Relaxed surfaces of SrMg2Cu9 (P63/mmc)

Miller indices refer to the conventional cell with roughly a = 5.0 Å, c = 16.1 Å. A slab's termination, or an adsorbate's site, needn't be the most stable one. Unless it was free, the lattice is the bulk crystal's, which may come from another functional.

A (10-10) slab (54 Cu, 12 Mg and 6 Sr atoms), relaxed in r2SCAN:
72
Lattice="5.0571 0 0 0 16.0168 0 0 0 27.1054" pbc="T T F"
Sr 0 12.013 7.309
Cu 0 4.004 7.823
Cu 2.529 9.894 7.838
Cu 2.529 14.131 7.838
Mg 0 8.413 7.878
Mg 0 15.612 7.878
Cu 1.219 1.966 8.565
Cu 3.839 1.966 8.565
Cu 1.219 6.042 8.565
Cu 3.839 6.042 8.565
Cu 2.529 4.004 8.737
Cu 2.529 12.013 9.044
Cu 2.529 0.044 9.27
Cu 2.529 7.964 9.27
Cu 1.238 9.966 9.894
Cu 3.819 9.966 9.894
Cu 1.238 14.06 9.894
Cu 3.819 14.06 9.894
Cu 0 12.013 10.451
Sr 0 4.004 10.624
Mg 0 0.523 10.705
Cu 2.529 2.021 10.689
Cu 2.529 5.988 10.689
Mg 0 7.485 10.705
Cu 0 9.972 12.05
Sr 2.529 12.013 12.008
Cu 0 14.053 12.05
Mg 2.529 8.497 12.092
Mg 2.529 15.528 12.092
Cu 2.529 4.004 12.2
Cu 1.276 1.96 12.853
Cu 3.781 1.96 12.853
Cu 1.276 6.049 12.853
Cu 3.781 6.049 12.853
Cu 0 12.013 13.533
Cu 0 0 13.553
Cu 0 4.004 13.573
Cu 0 8.008 13.553
Cu 1.276 9.968 14.252
Cu 3.781 9.968 14.252
Cu 1.276 14.057 14.252
Cu 3.781 14.057 14.252
Cu 2.529 12.013 14.906
Mg 2.529 0.489 15.013
Mg 2.529 7.519 15.013
Cu 0 1.964 15.056
Sr 2.529 4.004 15.098
Cu 0 6.045 15.056
Mg 0 8.532 16.4
Cu 2.529 10.029 16.416
Cu 2.529 13.996 16.416
Mg 0 15.494 16.4
Sr 0 12.013 16.481
Cu 0 4.004 16.654
Cu 1.238 1.957 17.211
Cu 3.819 1.957 17.211
Cu 1.238 6.051 17.211
Cu 3.819 6.051 17.211
Cu 2.529 8.052 17.835
Cu 2.529 15.973 17.835
Cu 2.529 4.004 18.062
Cu 2.529 12.013 18.368
Cu 1.219 9.975 18.541
Cu 3.839 9.975 18.541
Cu 1.219 14.05 18.541
Cu 3.839 14.05 18.541
Mg 0 0.405 19.228
Mg 0 7.604 19.228
Cu 2.529 1.886 19.268
Cu 2.529 6.122 19.268
Cu 0 12.013 19.283
Sr 0 4.004 19.797

A (10-11) slab (54 Cu, 12 Mg and 6 Sr atoms), relaxed in r2SCAN with the first 26 atoms held:
72
Lattice="5.0571 0 0 2.5286 16.6048 0 0 0 27.7427" pbc="T T F"
Cu 2.529 8.841 11.594
Mg 2.529 15.536 11.925
Sr 5.057 10.817 12.148
Cu 2.529 0.339 12.323
Cu 2.529 6.57 12.5
Cu 2.529 12.8 12.676
Sr 5.057 2.322 12.852
Mg 5.057 14.208 13.075
Cu 2.529 4.298 13.406
Cu 2.529 10.432 13.556
Cu 3.804 8.258 13.725
Cu 6.31 8.258 13.725
Mg 5.057 5.713 13.779
Cu 2.529 1.937 14.26
Cu 3.804 16.372 14.416
Cu 6.31 16.372 14.416
Cu 2.529 14.295 14.612
Cu 3.804 12.217 14.808
Cu 6.31 12.217 14.808
Cu 5.057 10.047 14.964
Mg 2.529 6.271 15.445
Cu 1.276 3.726 15.499
Cu 3.781 3.726 15.499
Cu 5.057 1.552 15.668
Cu 5.057 7.686 15.818
Mg 5.057 14.381 16.149
Sr 2.529 11.915 7.683
Mg 5.057 16.563 7.892
Cu 5.057 1.258 8.221
Sr 2.529 3.552 8.288
Cu 5.057 7.633 8.59
Cu 5.057 13.897 8.553
Mg 2.529 15.236 8.936
Cu 5.057 5.428 9.3
Cu 5.057 11.551 9.315
Mg 2.529 6.922 9.538
Cu 3.803 9.432 9.542
Cu 6.311 9.432 9.542
Cu 5.057 3.067 9.979
Cu 1.27 0.91 10.219
Cu 3.787 0.91 10.219
Cu 5.057 15.413 10.457
Cu 2.529 11.217 10.633
Cu 3.765 13.333 10.575
Cu 6.349 13.333 10.575
Cu 2.529 2.733 11.303
Cu 1.271 4.851 11.272
Cu 3.786 4.851 11.272
Mg 5.057 7.42 11.278
Sr 2.529 9.645 16.425
Cu 2.529 15.814 16.559
Cu 5.057 5.418 16.662
Cu 5.057 11.585 16.876
Sr 2.529 1.144 17.104
Mg 2.529 13.075 17.419
Cu 5.057 3.138 17.602
Mg 2.529 4.509 17.911
Cu 1.264 7.084 17.92
Cu 3.793 7.084 17.92
Cu 5.057 9.143 18.202
Cu 5.057 13.179 18.633
Cu 3.82 15.269 18.585
Cu 6.294 15.269 18.585
Cu 5.057 0.716 18.87
Cu 3.751 11.06 18.899
Cu 6.363 11.06 18.899
Cu 2.529 8.861 19.174
Mg 5.057 5.172 19.524
Cu 1.306 2.657 19.584
Cu 3.752 2.657 19.584
Cu 2.529 0.482 19.82
Cu 2.529 6.352 19.798

A (0001) slab (18 Cu, 4 Mg and 2 Sr atoms), relaxed in r2SCAN with the first 11 atoms held:
24
Lattice="5.0571 0 0 -2.5286 4.3796 0 0 0 29.3648" pbc="T T F"
Cu 1.276 0.737 11.604
Cu 3.781 0.737 11.604
Cu 2.529 2.906 11.604
Cu 0 0 13.656
Cu 2.529 1.46 13.656
Sr 0 2.92 13.656
Cu 1.276 0.737 15.708
Cu 3.781 0.737 15.708
Cu 2.529 2.906 15.708
Mg 0 2.92 17.172
Cu 0 0 17.661
Cu 0 1.492 7.824
Cu -1.236 3.633 7.824
Cu 1.236 3.633 7.824
Mg 2.529 1.46 9.051
Cu 0 0 9.681
Mg 0 2.92 10.181
Mg 2.529 1.46 18.24
Cu 0 1.474 19.588
Cu -1.252 3.643 19.588
Cu 1.252 3.643 19.588
Cu 0 0 21.538
Cu 0 2.92 21.54
Sr 2.529 1.46 22.249

A (10-12) slab (54 Cu, 12 Mg and 6 Sr atoms), relaxed in r2SCAN with the first 29 atoms held:
72
Lattice="5.0571 0 0 0 18.2555 0 0 0 26.6372" pbc="T T F"
Cu 0 9.446 11.187
Cu 1.253 14.088 11.252
Cu 3.804 14.088 11.252
Cu 0 7.026 11.543
Cu 2.529 16.154 11.543
Cu 1.253 18.22 11.833
Cu 3.804 18.22 11.833
Cu 0 4.607 11.898
Cu 0 2.112 12.183
Sr 2.529 11.24 12.183
Mg 2.529 5.897 12.589
Cu 1.276 8.386 13.125
Cu 3.781 8.386 13.125
Mg 0 15.882 13.058
Cu 0 13.047 13.156
Cu 2.529 1.412 13.464
Cu 0 10.54 13.464
Cu 1.253 3.566 13.802
Cu 3.804 3.566 13.802
Cu 2.529 17.16 13.772
Mg 2.529 14.325 13.87
Mg 0 6.054 14.339
Sr 0 0.711 14.745
Cu 2.529 9.839 14.745
Cu 2.529 7.345 15.029
Cu 1.276 11.987 15.095
Cu 3.781 11.987 15.095
Cu 2.529 4.925 15.385
Cu 0 14.053 15.385
Cu 0 18.058 7.989
Cu 1.307 1.93 8.121
Cu 3.75 1.93 8.121
Cu 2.529 8.971 8.058
Sr 0 13.46 8.11
Cu 2.529 6.652 8.254
Cu 2.529 4.14 8.351
Mg 0 7.956 8.718
Mg 2.529 17.871 9.117
Cu 0 3.675 9.21
Cu 1.263 10.522 9.338
Cu 3.794 10.522 9.338
Cu 2.529 15.098 9.385
Cu 2.529 12.636 9.604
Cu 0 1.027 9.98
Cu 1.262 5.619 9.984
Cu 3.796 5.619 9.984
Mg 0 16.379 10.092
Mg 2.529 8.138 10.559
Cu 0 12.019 10.803
Sr 2.529 2.816 10.853
Cu 2.529 2.499 15.733
Cu 1.293 16.13 15.699
Cu 3.765 16.13 15.699
Sr 0 9.122 16.072
Cu 2.529 18.222 16.146
Mg 0 3.758 16.354
Mg 2.529 13.82 16.818
Cu 1.259 6.27 16.946
Cu 3.798 6.27 16.946
Cu 2.529 10.996 17.006
Cu 0 17.601 17.334
Cu 0 15.101 17.539
Cu 1.231 1.499 17.567
Cu 3.826 1.499 17.567
Cu 2.529 8.223 17.637
Mg 0 12.231 17.696
Mg 2.529 4.005 18.077
Cu 0 5.123 18.609
Cu 0 7.699 18.565
Cu 1.211 9.912 18.719
Cu 3.846 9.912 18.719
Sr 2.529 16.766 18.804
